Relaxed structures from a DFT study of N at the coincidence interface of Cu(111) with N-terminated WC-type TaN(0001)

They can include metastable forms and reference structures, such as a clean host or a free molecule. Learned potentials proposed many of the starting structures, and made any amorphous part.

A periodic cell (Cu83N37Ta27), relaxed in r2SCAN with the first 30 atoms held:
147
Lattice="7.5849 4.3791 0 -7.5849 4.3791 0 0 0 23.9352" pbc="T T T"
Ta 0.839 1.458 19.832
Ta -1.682 2.921 19.832
Ta 3.375 2.921 19.832
Ta -4.218 4.385 19.832
Ta 0.839 4.386 19.832
Ta 5.896 4.386 19.832
Ta -1.69 5.837 19.832
Ta 3.367 5.837 19.832
Ta 0.846 7.3 19.832
N -3.373 2.922 20.979
N 1.684 2.921 20.979
N -0.844 7.301 20.979
N -0.844 1.462 21.097
N -5.901 4.381 21.088
N -0.844 4.381 21.088
N 4.212 4.381 21.088
N -3.372 5.841 21.097
N 1.684 5.841 21.097
Cu 0.449 0.778 22.65
Cu -0.899 2.923 22.65
Cu 4.158 2.923 22.65
Cu -4.611 5.063 22.65
Cu 0.446 5.063 22.65
Cu 5.502 5.063 22.65
Cu -2.079 5.157 22.65
Cu 2.977 5.157 22.65
Cu 1.63 7.302 22.65
Cu -3.373 2.922 22.855
Cu 1.684 2.921 22.855
Cu -0.844 7.301 22.855
Cu -2.101 2.18 0.835
Cu 0.399 2.207 0.839
Cu 2.956 2.179 0.837
Cu -5.899 4.39 0.77
Cu -3.356 4.407 0.832
Cu -0.843 4.391 0.769
Cu 1.702 4.408 0.835
Cu 4.214 4.39 0.774
Cu 6.758 4.406 0.836
Cu -2.129 6.585 0.835
Cu 0.429 6.559 0.838
Cu 2.928 6.585 0.837
Cu -0.843 1.481 2.896
Cu 1.684 1.476 2.878
Cu -4.633 3.677 2.874
Cu -2.099 3.672 2.87
Cu 0.419 3.679 2.872
Cu 2.958 3.671 2.875
Cu 5.479 3.673 2.875
Cu -3.369 5.861 2.894
Cu -0.842 5.856 2.876
Cu 1.692 5.861 2.898
Cu 4.214 5.853 2.878
Cu 0.434 8.053 2.875
Cu 0.424 0.766 4.943
Cu -3.361 2.947 4.938
Cu -0.838 2.956 4.931
Cu 1.685 2.959 4.936
Cu 4.224 2.953 4.936
Cu -4.632 5.145 4.936
Cu -2.095 5.144 4.934
Cu 0.434 5.148 4.94
Cu 2.959 5.138 4.946
Cu 5.486 5.135 4.943
Cu -0.824 7.336 4.937
Cu 1.699 7.332 4.942
Cu -2.086 2.216 7.002
Cu 0.416 2.233 6.999
Cu 2.949 2.249 6.979
Cu -5.901 4.421 6.983
Cu -3.362 4.428 6.971
Cu -0.819 4.422 6.979
Cu 1.693 4.435 7.011
Cu 4.225 4.415 6.994
Cu 6.752 4.426 7.013
Cu -2.084 6.62 6.988
Cu 0.443 6.613 7.015
Cu 2.957 6.597 7.015
Cu 1.683 1.513 9.028
Cu -4.716 3.687 9.036
Cu -2.026 3.676 9.011
Cu -3.383 6.012 9.031
Cu -0.81 1.491 9.141
Cu 0.435 3.688 9.064
Cu 2.96 3.731 9.07
Cu 5.483 3.704 9.07
Cu 4.246 5.841 9.061
Cu -0.798 5.873 9.057
Cu 1.698 5.89 9.147
Cu 0.43 8.091 9.076
N -3.374 4.502 10.096
Cu -3.383 2.889 11.03
Cu 1.705 2.931 10.987
Cu -0.826 7.317 10.998
Cu 0.543 0.781 11.203
Cu -0.839 2.908 11.213
Cu 4.153 2.903 11.23
Cu 0.467 5.094 11.2
Cu 5.531 5.073 11.205
Cu 2.989 5.156 11.204
Cu 1.651 7.35 11.234
Cu -2.078 5.173 11.308
N -0.85 1.461 12.761
N -5.93 4.357 12.763
N -0.832 4.384 12.762
N 4.214 4.382 12.766
N -3.35 5.848 12.806
N 1.683 5.835 12.768
N -3.384 2.908 12.888
N 1.681 2.918 12.858
N -0.843 7.305 12.877
Ta 0.844 1.453 13.999
Ta -1.684 2.918 14.026
Ta 3.372 2.914 14.01
Ta -4.227 4.393 13.983
Ta 0.842 4.377 14.02
Ta 5.888 4.385 14.017
Ta -1.689 5.836 14.036
Ta 3.365 5.828 14.031
Ta 0.845 7.29 14.02
N -0.844 1.459 15.504
N -3.371 2.916 15.513
N 1.686 2.915 15.509
N -5.902 4.378 15.499
N -0.844 4.378 15.509
N 4.213 4.377 15.511
N -3.373 5.839 15.512
N 1.684 5.836 15.51
N -0.847 7.3 15.518
Ta 0.842 1.459 16.921
Ta -1.688 2.919 16.926
Ta 3.369 2.918 16.925
Ta -4.215 4.378 16.919
Ta 0.842 4.377 16.926
Ta 5.898 4.379 16.926
Ta -1.688 5.839 16.93
Ta 3.37 5.839 16.928
Ta 0.841 7.299 16.926
N -0.844 1.461 18.345
N -3.373 2.922 18.338
N 1.683 2.919 18.337
N -5.9 4.38 18.341
N -0.843 4.38 18.345
N 4.212 4.38 18.344
N -3.374 5.838 18.344
N 1.683 5.839 18.345
N -0.844 7.3 18.34

A slab (Cu84N37Ta27), relaxed in r2SCAN with the first 30 atoms held:
148
Lattice="7.5849 4.3791 0 -7.5849 4.3791 0 0 0 35.15" pbc="T T F"
Ta 0.838 1.462 13.418
Ta -1.683 2.925 13.418
Ta 3.374 2.925 13.418
Ta -4.218 4.389 13.418
Ta 0.839 4.39 13.418
Ta 5.895 4.39 13.418
Ta -1.69 5.841 13.418
Ta 3.366 5.841 13.418
Ta 0.846 7.304 13.418
N -3.373 2.926 14.565
N 1.684 2.925 14.565
N -0.845 7.305 14.565
N -0.845 1.466 14.683
N -5.901 4.385 14.675
N -0.845 4.385 14.675
N 4.212 4.385 14.675
N -3.373 5.845 14.683
N 1.684 5.845 14.683
Cu 0.448 0.782 16.236
Cu -0.899 2.927 16.236
Cu 4.157 2.927 16.236
Cu -4.612 5.067 16.236
Cu 0.445 5.067 16.236
Cu 5.502 5.067 16.236
Cu -2.08 5.161 16.236
Cu 2.977 5.161 16.236
Cu 1.629 7.306 16.236
Cu -3.373 2.926 16.441
Cu 1.684 2.925 16.441
Cu -0.845 7.305 16.441
N -0.844 1.464 6.495
N -3.372 2.924 6.496
N 1.684 2.924 6.496
N -5.901 4.383 6.495
N -0.844 4.383 6.495
N 4.213 4.383 6.495
N -3.372 5.843 6.495
N 1.684 5.843 6.495
N -0.844 7.303 6.496
Ta 0.84 1.467 7.539
Ta -1.688 2.926 7.539
Ta 3.368 2.926 7.539
Ta -4.217 4.386 7.539
Ta 0.84 4.386 7.539
Ta 5.896 4.386 7.539
Ta -1.688 5.846 7.539
Ta 3.368 5.846 7.539
Ta 0.84 7.306 7.539
N -0.845 1.466 9.103
N -3.373 2.926 9.104
N 1.683 2.926 9.104
N -5.902 4.386 9.104
N -0.845 4.386 9.103
N 4.211 4.386 9.103
N -3.374 5.845 9.103
N 1.683 5.845 9.103
N -0.845 7.305 9.104
Ta 0.841 1.466 10.509
Ta -1.688 2.925 10.509
Ta 3.369 2.925 10.509
Ta -4.216 4.385 10.509
Ta 0.841 4.385 10.509
Ta 5.897 4.385 10.509
Ta -1.688 5.845 10.509
Ta 3.369 5.845 10.509
Ta 0.84 7.305 10.509
N -0.845 1.466 11.931
N -3.373 2.925 11.925
N 1.683 2.925 11.925
N -5.901 4.385 11.931
N -0.845 4.386 11.93
N 4.212 4.385 11.931
N -3.373 5.845 11.931
N 1.683 5.845 11.931
N -0.845 7.305 11.925
Cu -5.903 4.385 18.299
Cu -0.845 4.385 18.3
Cu 4.211 4.385 18.295
Cu -2.103 2.174 18.366
Cu 0.397 2.2 18.362
Cu 2.953 2.176 18.366
Cu -3.359 4.402 18.365
Cu 1.698 4.4 18.367
Cu 6.755 4.401 18.367
Cu -2.13 6.581 18.367
Cu 0.426 6.554 18.364
Cu 2.925 6.579 18.366
Cu -0.843 1.468 20.436
Cu 1.68 1.459 20.41
Cu -4.642 3.661 20.409
Cu -2.102 3.657 20.41
Cu 0.416 3.659 20.413
Cu 2.957 3.658 20.413
Cu 5.471 3.663 20.413
Cu -3.374 5.846 20.433
Cu -0.847 5.838 20.41
Cu 1.681 5.846 20.436
Cu 4.209 5.837 20.41
Cu 0.426 8.035 20.413
Cu 0.426 0.735 22.487
Cu -3.369 2.929 22.47
Cu -0.841 2.93 22.488
Cu 1.691 2.927 22.473
Cu 4.215 2.93 22.488
Cu -4.634 5.116 22.483
Cu -2.106 5.116 22.483
Cu 0.418 5.114 22.487
Cu 2.951 5.121 22.487
Cu 5.478 5.121 22.486
Cu -0.845 7.305 22.474
Cu 1.687 7.309 22.488
Cu 0.427 2.196 24.544
Cu -3.37 4.387 24.548
Cu 1.686 4.386 24.546
Cu 4.214 4.394 24.546
Cu 6.743 4.387 24.546
Cu 0.417 6.576 24.544
Cu -2.11 2.203 24.55
Cu 2.952 2.194 24.551
Cu -5.893 4.388 24.553
Cu -0.848 4.388 24.554
Cu -2.108 6.573 24.551
Cu 2.955 6.583 24.55
Cu -0.848 1.474 26.592
Cu 1.694 1.468 26.62
Cu 5.48 3.649 26.593
Cu -4.623 3.665 26.627
Cu -2.113 3.664 26.628
Cu 0.415 3.665 26.593
Cu 2.952 3.651 26.593
Cu -3.369 5.839 26.626
Cu -0.847 5.846 26.619
Cu 1.697 5.855 26.591
Cu 4.217 5.855 26.62
Cu 0.432 8.043 26.593
Cu 0.399 0.75 28.63
Cu -0.821 2.918 28.635
Cu 1.667 2.949 28.631
Cu 4.216 2.953 28.635
Cu 0.449 5.129 28.628
Cu 2.948 5.093 28.63
Cu 5.486 5.092 28.63
Cu -0.82 7.327 28.628
Cu 1.67 7.299 28.633
Cu -3.365 2.841 28.744
Cu -4.709 5.168 28.745
Cu -2.03 5.163 28.746
N -3.372 4.389 29.698

A slab (Cu84N37Ta27), relaxed in r2SCAN with the first 30 atoms held:
148
Lattice="7.5849 4.3791 0 -7.5849 4.3791 0 0 0 35.15" pbc="T T F"
Ta 0.838 1.462 13.418
Ta -1.683 2.925 13.418
Ta 3.374 2.925 13.418
Ta -4.218 4.389 13.418
Ta 0.839 4.39 13.418
Ta 5.895 4.39 13.418
Ta -1.69 5.841 13.418
Ta 3.366 5.841 13.418
Ta 0.846 7.304 13.418
N -3.373 2.926 14.565
N 1.684 2.925 14.565
N -0.845 7.305 14.565
N -0.845 1.466 14.683
N -5.901 4.385 14.675
N -0.845 4.385 14.675
N 4.212 4.385 14.675
N -3.373 5.845 14.683
N 1.684 5.845 14.683
Cu 0.448 0.782 16.236
Cu -0.899 2.927 16.236
Cu 4.157 2.927 16.236
Cu -4.612 5.067 16.236
Cu 0.445 5.067 16.236
Cu 5.502 5.067 16.236
Cu -2.08 5.161 16.236
Cu 2.977 5.161 16.236
Cu 1.629 7.306 16.236
Cu -3.373 2.926 16.441
Cu 1.684 2.925 16.441
Cu -0.845 7.305 16.441
N -0.869 1.457 3.269
N -0.855 1.466 4.361
N -3.331 2.942 6.493
N 1.676 2.881 6.493
N -5.91 4.43 6.492
N -0.88 4.357 6.493
N 4.255 4.369 6.493
N -3.373 5.845 6.489
N 1.684 5.845 6.476
N -0.879 7.335 6.493
Ta 3.366 2.931 7.513
Ta -4.219 4.381 7.514
Ta 0.826 4.362 7.502
Ta -1.682 5.846 7.514
Ta 3.396 5.846 7.502
Ta 0.827 7.329 7.501
Ta 0.834 1.467 7.62
Ta -1.683 2.918 7.619
Ta 5.899 4.392 7.62
N -0.845 1.466 9.117
N -3.369 2.93 9.103
N 1.685 2.919 9.104
N -5.9 4.392 9.103
N -0.851 4.383 9.103
N 4.217 4.381 9.103
N -3.373 5.845 9.1
N 1.683 5.845 9.082
N -0.851 7.307 9.104
Ta 0.839 1.466 10.521
Ta -1.687 2.924 10.521
Ta 3.369 2.925 10.504
Ta -4.215 4.386 10.504
Ta 0.842 4.387 10.503
Ta 5.898 4.387 10.521
Ta -1.688 5.845 10.504
Ta 3.367 5.845 10.503
Ta 0.842 7.303 10.503
N -0.845 1.466 11.94
N -3.376 2.924 11.925
N 1.684 2.929 11.925
N -5.901 4.382 11.93
N -0.842 4.387 11.93
N 4.209 4.386 11.93
N -3.373 5.845 11.928
N 1.684 5.845 11.927
N -0.842 7.303 11.925
Cu -5.902 4.384 18.298
Cu -0.846 4.384 18.298
Cu 4.211 4.384 18.298
Cu -2.104 2.175 18.366
Cu 0.398 2.2 18.365
Cu 2.953 2.175 18.366
Cu -3.359 4.401 18.366
Cu 1.698 4.401 18.365
Cu 6.754 4.401 18.366
Cu -2.131 6.579 18.366
Cu 0.425 6.554 18.366
Cu 2.926 6.579 18.365
Cu -0.846 1.466 20.435
Cu 1.679 1.457 20.412
Cu -4.643 3.66 20.412
Cu -2.103 3.656 20.412
Cu 0.414 3.66 20.411
Cu 2.953 3.656 20.412
Cu 5.47 3.66 20.412
Cu -3.375 5.845 20.435
Cu -0.849 5.837 20.412
Cu 1.682 5.845 20.435
Cu 4.208 5.837 20.412
Cu 0.425 8.035 20.412
Cu 0.42 0.735 22.487
Cu -3.373 2.925 22.474
Cu -0.845 2.927 22.487
Cu 1.683 2.925 22.474
Cu 4.212 2.927 22.487
Cu -4.639 5.114 22.487
Cu -2.108 5.114 22.487
Cu 0.417 5.114 22.487
Cu 2.948 5.114 22.487
Cu 5.474 5.114 22.487
Cu -0.845 7.304 22.474
Cu 1.683 7.306 22.487
Cu -2.11 2.196 24.549
Cu 0.42 2.196 24.549
Cu 2.947 2.196 24.549
Cu -3.373 4.384 24.549
Cu 1.683 4.384 24.549
Cu 6.74 4.384 24.549
Cu -2.108 6.575 24.549
Cu 0.418 6.575 24.549
Cu 2.948 6.575 24.549
Cu -5.902 4.385 24.551
Cu -0.845 4.385 24.551
Cu 4.211 4.385 24.551
Cu -0.843 1.467 26.608
Cu 1.685 1.466 26.61
Cu -4.636 3.656 26.61
Cu -2.108 3.656 26.61
Cu 0.421 3.656 26.61
Cu 2.949 3.656 26.61
Cu 5.477 3.656 26.61
Cu -3.372 5.846 26.608
Cu -0.843 5.846 26.61
Cu 1.685 5.846 26.608
Cu 4.213 5.846 26.61
Cu 0.421 8.035 26.61
Cu 0.42 0.736 28.651
Cu -3.373 2.925 28.651
Cu -0.845 2.926 28.651
Cu 1.684 2.926 28.651
Cu 4.212 2.926 28.651
Cu -4.637 5.115 28.651
Cu -2.109 5.115 28.651
Cu 0.419 5.115 28.651
Cu 2.948 5.115 28.651
Cu 5.476 5.115 28.651
Cu -0.844 7.305 28.651
Cu 1.684 7.305 28.651

A slab (Cu84N37Ta27), relaxed in r2SCAN with the first 30 atoms held:
148
Lattice="7.5849 4.3791 0 -7.5849 4.3791 0 0 0 35.15" pbc="T T F"
Ta 0.838 1.462 13.418
Ta -1.683 2.925 13.418
Ta 3.374 2.925 13.418
Ta -4.218 4.389 13.418
Ta 0.839 4.39 13.418
Ta 5.895 4.39 13.418
Ta -1.69 5.841 13.418
Ta 3.366 5.841 13.418
Ta 0.846 7.304 13.418
N -3.373 2.926 14.565
N 1.684 2.925 14.565
N -0.845 7.305 14.565
N -0.845 1.466 14.683
N -5.901 4.385 14.675
N -0.845 4.385 14.675
N 4.212 4.385 14.675
N -3.373 5.845 14.683
N 1.684 5.845 14.683
Cu 0.448 0.782 16.236
Cu -0.899 2.927 16.236
Cu 4.157 2.927 16.236
Cu -4.612 5.067 16.236
Cu 0.445 5.067 16.236
Cu 5.502 5.067 16.236
Cu -2.08 5.161 16.236
Cu 2.977 5.161 16.236
Cu 1.629 7.306 16.236
Cu -3.373 2.926 16.441
Cu 1.684 2.925 16.441
Cu -0.845 7.305 16.441
N -0.844 1.464 6.495
N -3.372 2.923 6.495
N 1.685 2.924 6.495
N -5.9 4.383 6.495
N -0.844 4.383 6.495
N 4.213 4.383 6.495
N -3.372 5.843 6.495
N 1.684 5.843 6.495
N -0.844 7.303 6.495
Ta 0.84 1.466 7.538
Ta -1.688 2.926 7.538
Ta 3.368 2.926 7.539
Ta -4.217 4.386 7.538
Ta 0.84 4.386 7.538
Ta 5.896 4.386 7.538
Ta -1.688 5.846 7.538
Ta 3.368 5.846 7.538
Ta 0.84 7.306 7.538
N -0.845 1.466 9.103
N -3.373 2.926 9.103
N 1.683 2.926 9.104
N -5.902 4.386 9.103
N -0.845 4.385 9.103
N 4.211 4.386 9.103
N -3.374 5.845 9.103
N 1.683 5.845 9.103
N -0.845 7.305 9.103
Ta 0.841 1.466 10.509
Ta -1.688 2.925 10.509
Ta 3.369 2.925 10.509
Ta -4.216 4.385 10.509
Ta 0.841 4.385 10.509
Ta 5.897 4.385 10.509
Ta -1.688 5.845 10.509
Ta 3.369 5.845 10.509
Ta 0.84 7.305 10.509
N -0.845 1.466 11.931
N -3.373 2.925 11.925
N 1.684 2.925 11.925
N -5.901 4.385 11.93
N -0.845 4.385 11.93
N 4.212 4.385 11.93
N -3.373 5.845 11.931
N 1.683 5.845 11.931
N -0.844 7.305 11.925
Cu -5.902 4.384 18.298
Cu -0.845 4.384 18.295
Cu 4.211 4.385 18.295
Cu -2.105 2.176 18.368
Cu 0.397 2.2 18.365
Cu 2.956 2.175 18.364
Cu -3.358 4.402 18.364
Cu 1.698 4.398 18.368
Cu 6.754 4.403 18.364
Cu -2.128 6.58 18.368
Cu 0.426 6.552 18.364
Cu 2.925 6.577 18.364
Cu -0.848 1.467 20.435
Cu 1.681 1.46 20.406
Cu -4.639 3.659 20.406
Cu -2.101 3.659 20.411
Cu 0.413 3.66 20.411
Cu 2.957 3.656 20.411
Cu 5.471 3.663 20.412
Cu -3.37 5.847 20.436
Cu -0.846 5.835 20.412
Cu 1.683 5.842 20.435
Cu 4.208 5.835 20.412
Cu 0.425 8.035 20.405
Cu 0.423 0.738 22.475
Cu -3.367 2.926 22.47
Cu -0.842 2.931 22.489
Cu 1.688 2.929 22.47
Cu 4.218 2.93 22.49
Cu -4.634 5.117 22.476
Cu -2.103 5.117 22.49
Cu 0.422 5.115 22.49
Cu 2.953 5.114 22.49
Cu 5.477 5.117 22.49
Cu -0.841 7.306 22.47
Cu 1.688 7.307 22.475
Cu 0.425 2.196 24.546
Cu 2.949 2.196 24.546
Cu -5.898 4.388 24.525
Cu -3.372 4.386 24.546
Cu 6.745 4.386 24.546
Cu 0.423 6.578 24.546
Cu 2.95 6.579 24.546
Cu -2.109 2.199 24.554
Cu -0.842 4.387 24.552
Cu 1.687 4.383 24.554
Cu 4.215 4.387 24.552
Cu -2.102 6.579 24.551
Cu -0.875 1.487 26.605
Cu 1.683 1.487 26.604
Cu -4.619 3.645 26.602
Cu 0.412 3.641 26.61
Cu 2.959 3.638 26.611
Cu -2.118 3.674 26.61
Cu 5.488 3.674 26.61
Cu -0.823 5.847 26.61
Cu 1.687 5.809 26.605
Cu 4.196 5.847 26.61
Cu -3.339 5.865 26.602
Cu 0.405 8.027 26.601
N -5.903 4.383 27.993
Cu -3.349 2.915 28.678
Cu -0.891 2.97 28.677
Cu 1.685 2.954 28.679
Cu 4.266 2.964 28.675
Cu -2.051 5.144 28.674
Cu 0.416 5.061 28.675
Cu 2.962 5.054 28.677
Cu 5.428 5.142 28.675
Cu -0.858 7.298 28.677
Cu 0.227 0.865 28.773
Cu -4.437 5.233 28.766
Cu 1.697 7.074 28.775

A slab (Cu84N37Ta27), relaxed in r2SCAN with the first 30 atoms held:
148
Lattice="7.5849 4.3791 0 -7.5849 4.3791 0 0 0 35.15" pbc="T T F"
Ta 0.838 1.462 13.418
Ta -1.683 2.925 13.418
Ta 3.374 2.925 13.418
Ta -4.218 4.389 13.418
Ta 0.839 4.39 13.418
Ta 5.895 4.39 13.418
Ta -1.69 5.841 13.418
Ta 3.366 5.841 13.418
Ta 0.846 7.304 13.418
N -3.373 2.926 14.565
N 1.684 2.925 14.565
N -0.845 7.305 14.565
N -0.845 1.466 14.683
N -5.901 4.385 14.675
N -0.845 4.385 14.675
N 4.212 4.385 14.675
N -3.373 5.845 14.683
N 1.684 5.845 14.683
Cu 0.448 0.782 16.236
Cu -0.899 2.927 16.236
Cu 4.157 2.927 16.236
Cu -4.612 5.067 16.236
Cu 0.445 5.067 16.236
Cu 5.502 5.067 16.236
Cu -2.08 5.161 16.236
Cu 2.977 5.161 16.236
Cu 1.629 7.306 16.236
Cu -3.373 2.926 16.441
Cu 1.684 2.925 16.441
Cu -0.845 7.305 16.441
N -0.844 1.464 6.495
N -3.372 2.924 6.495
N 1.684 2.924 6.495
N -5.901 4.383 6.495
N -0.844 4.383 6.495
N 4.213 4.383 6.495
N -3.372 5.843 6.495
N 1.684 5.843 6.495
N -0.844 7.303 6.495
Ta 0.84 1.466 7.538
Ta -1.688 2.926 7.538
Ta 3.368 2.926 7.538
Ta -4.217 4.386 7.538
Ta 0.84 4.386 7.538
Ta 5.896 4.386 7.538
Ta -1.688 5.846 7.538
Ta 3.368 5.846 7.538
Ta 0.84 7.306 7.538
N -0.845 1.466 9.102
N -3.373 2.926 9.103
N 1.683 2.926 9.103
N -5.902 4.386 9.103
N -0.845 4.385 9.103
N 4.211 4.386 9.103
N -3.374 5.845 9.103
N 1.683 5.845 9.102
N -0.845 7.305 9.103
Ta 0.841 1.466 10.509
Ta -1.688 2.925 10.509
Ta 3.369 2.925 10.509
Ta -4.216 4.385 10.509
Ta 0.841 4.385 10.509
Ta 5.897 4.385 10.509
Ta -1.688 5.845 10.509
Ta 3.369 5.845 10.509
Ta 0.84 7.305 10.509
N -0.845 1.466 11.931
N -3.373 2.925 11.925
N 1.684 2.925 11.925
N -5.901 4.385 11.93
N -0.845 4.385 11.93
N 4.212 4.385 11.93
N -3.373 5.845 11.931
N 1.683 5.845 11.931
N -0.845 7.304 11.925
Cu -5.902 4.385 18.298
Cu -0.846 4.384 18.298
Cu 4.211 4.385 18.298
Cu -2.103 2.175 18.365
Cu 0.398 2.2 18.365
Cu 2.952 2.175 18.365
Cu -3.358 4.401 18.364
Cu 1.698 4.401 18.366
Cu 6.754 4.4 18.365
Cu -2.13 6.579 18.365
Cu 0.425 6.554 18.366
Cu 2.926 6.58 18.367
Cu -0.846 1.467 20.433
Cu 1.681 1.458 20.414
Cu -4.641 3.661 20.409
Cu -2.103 3.657 20.412
Cu 0.414 3.661 20.409
Cu 2.955 3.657 20.411
Cu 5.471 3.661 20.414
Cu -3.374 5.845 20.433
Cu -0.848 5.837 20.409
Cu 1.682 5.845 20.435
Cu 4.209 5.838 20.409
Cu 0.426 8.036 20.411
Cu 0.422 0.737 22.484
Cu -3.369 2.928 22.474
Cu -0.843 2.93 22.487
Cu 1.685 2.929 22.471
Cu 4.214 2.929 22.483
Cu -4.633 5.115 22.488
Cu -2.105 5.116 22.487
Cu 0.418 5.115 22.487
Cu 2.952 5.118 22.483
Cu 5.477 5.12 22.488
Cu -0.842 7.305 22.471
Cu 1.688 7.309 22.483
Cu 0.422 2.198 24.545
Cu 2.951 2.196 24.543
Cu -5.898 4.386 24.546
Cu 1.684 4.384 24.543
Cu 4.213 4.389 24.546
Cu 6.742 4.389 24.543
Cu -2.107 6.577 24.546
Cu 0.418 6.577 24.543
Cu 2.951 6.578 24.545
Cu -2.108 2.202 24.556
Cu -3.368 4.384 24.556
Cu -0.846 4.386 24.559
Cu -0.834 1.478 26.613
Cu 1.697 1.462 26.596
Cu -4.628 3.648 26.615
Cu 0.417 3.648 26.614
Cu -2.105 3.659 26.637
Cu 2.95 3.659 26.586
Cu 5.478 3.671 26.596
Cu -0.854 5.849 26.614
Cu 1.675 5.842 26.593
Cu -3.359 5.85 26.613
Cu 4.209 5.859 26.614
Cu 0.422 8.036 26.586
Cu 0.453 0.72 28.624
Cu 1.717 2.911 28.624
Cu 4.213 2.966 28.624
Cu -4.644 5.125 28.639
Cu 0.43 5.123 28.637
Cu 2.92 5.101 28.622
Cu 5.48 5.107 28.639
Cu -0.842 7.343 28.624
Cu 1.656 7.291 28.623
Cu -3.459 2.877 28.763
Cu -0.749 2.871 28.761
Cu -2.11 5.228 28.761
N -2.101 3.662 29.68

A slab (Cu84N37Ta27), relaxed in r2SCAN with the first 30 atoms held:
148
Lattice="7.5849 4.3791 0 -7.5849 4.3791 0 0 0 35.15" pbc="T T F"
Ta 0.838 1.462 13.418
Ta -1.683 2.925 13.418
Ta 3.374 2.925 13.418
Ta -4.218 4.389 13.418
Ta 0.839 4.39 13.418
Ta 5.895 4.39 13.418
Ta -1.69 5.841 13.418
Ta 3.366 5.841 13.418
Ta 0.846 7.304 13.418
N -3.373 2.926 14.565
N 1.684 2.925 14.565
N -0.845 7.305 14.565
N -0.845 1.466 14.683
N -5.901 4.385 14.675
N -0.845 4.385 14.675
N 4.212 4.385 14.675
N -3.373 5.845 14.683
N 1.684 5.845 14.683
Cu 0.448 0.782 16.236
Cu -0.899 2.927 16.236
Cu 4.157 2.927 16.236
Cu -4.612 5.067 16.236
Cu 0.445 5.067 16.236
Cu 5.502 5.067 16.236
Cu -2.08 5.161 16.236
Cu 2.977 5.161 16.236
Cu 1.629 7.306 16.236
Cu -3.373 2.926 16.441
Cu 1.684 2.925 16.441
Cu -0.845 7.305 16.441
N -3.382 5.847 3.266
N -3.378 5.845 4.358
N -0.844 1.465 6.476
N 1.726 2.942 6.493
N -3.407 2.955 6.492
N -5.858 4.369 6.493
N -0.853 4.43 6.492
N 4.176 4.357 6.493
N 1.684 5.845 6.489
N -0.853 7.26 6.493
Ta 0.868 1.466 7.502
Ta -1.701 2.95 7.501
Ta 0.838 4.381 7.514
Ta 5.883 4.362 7.502
Ta 3.375 5.846 7.514
Ta 0.837 7.31 7.513
Ta 3.374 2.918 7.619
Ta -4.214 4.392 7.62
Ta -1.694 5.846 7.62
N -0.845 1.466 9.082
N -3.379 2.928 9.104
N 1.688 2.93 9.103
N -5.896 4.381 9.103
N -0.844 4.392 9.103
N 4.206 4.383 9.103
N -3.373 5.845 9.117
N 1.684 5.845 9.1
N -0.843 7.298 9.104
Ta 0.839 1.466 10.503
Ta -1.687 2.924 10.503
Ta 3.37 2.924 10.521
Ta -4.215 4.387 10.521
Ta 0.841 4.386 10.504
Ta 5.898 4.387 10.503
Ta -1.689 5.845 10.521
Ta 3.369 5.845 10.504
Ta 0.841 7.304 10.504
N -0.845 1.466 11.927
N -3.371 2.924 11.925
N 1.681 2.925 11.925
N -5.904 4.386 11.93
N -0.844 4.383 11.93
N 4.214 4.387 11.93
N -3.373 5.845 11.94
N 1.684 5.845 11.928
N -0.844 7.308 11.925
Cu -5.902 4.384 18.298
Cu -0.846 4.384 18.298
Cu 4.211 4.384 18.298
Cu -2.104 2.175 18.366
Cu 0.398 2.2 18.366
Cu 2.953 2.175 18.366
Cu -3.359 4.401 18.365
Cu 1.698 4.401 18.365
Cu 6.754 4.401 18.366
Cu -2.131 6.579 18.365
Cu 0.425 6.554 18.366
Cu 2.926 6.579 18.366
Cu -0.847 1.466 20.435
Cu 1.679 1.457 20.412
Cu -4.643 3.66 20.412
Cu -2.103 3.656 20.412
Cu 0.414 3.66 20.412
Cu 2.953 3.656 20.412
Cu 5.47 3.66 20.412
Cu -3.375 5.845 20.435
Cu -0.849 5.837 20.412
Cu 1.682 5.845 20.435
Cu 4.207 5.837 20.412
Cu 0.425 8.035 20.412
Cu 0.42 0.735 22.487
Cu -3.373 2.925 22.474
Cu -0.845 2.927 22.487
Cu 1.684 2.925 22.474
Cu 4.212 2.927 22.487
Cu -4.639 5.114 22.487
Cu -2.108 5.114 22.487
Cu 0.417 5.114 22.487
Cu 2.948 5.114 22.487
Cu 5.474 5.114 22.487
Cu -0.845 7.304 22.474
Cu 1.683 7.306 22.487
Cu -2.11 2.196 24.549
Cu 0.42 2.196 24.549
Cu 2.947 2.196 24.549
Cu -3.373 4.384 24.549
Cu 1.683 4.384 24.549
Cu 6.74 4.384 24.549
Cu -2.108 6.575 24.549
Cu 0.418 6.575 24.549
Cu 2.948 6.575 24.549
Cu -5.902 4.385 24.551
Cu -0.845 4.385 24.551
Cu 4.211 4.385 24.551
Cu -0.843 1.467 26.608
Cu 1.685 1.466 26.61
Cu -4.636 3.656 26.61
Cu -2.107 3.656 26.61
Cu 0.421 3.656 26.61
Cu 2.949 3.656 26.61
Cu 5.477 3.656 26.61
Cu -3.372 5.846 26.608
Cu -0.843 5.846 26.61
Cu 1.685 5.846 26.608
Cu 4.213 5.846 26.61
Cu 0.421 8.035 26.61
Cu 0.42 0.736 28.651
Cu -3.373 2.926 28.651
Cu -0.845 2.926 28.651
Cu 1.684 2.926 28.651
Cu 4.212 2.926 28.651
Cu -4.637 5.115 28.651
Cu -2.109 5.115 28.651
Cu 0.419 5.115 28.651
Cu 2.948 5.115 28.651
Cu 5.476 5.115 28.651
Cu -0.844 7.305 28.651
Cu 1.684 7.305 28.651
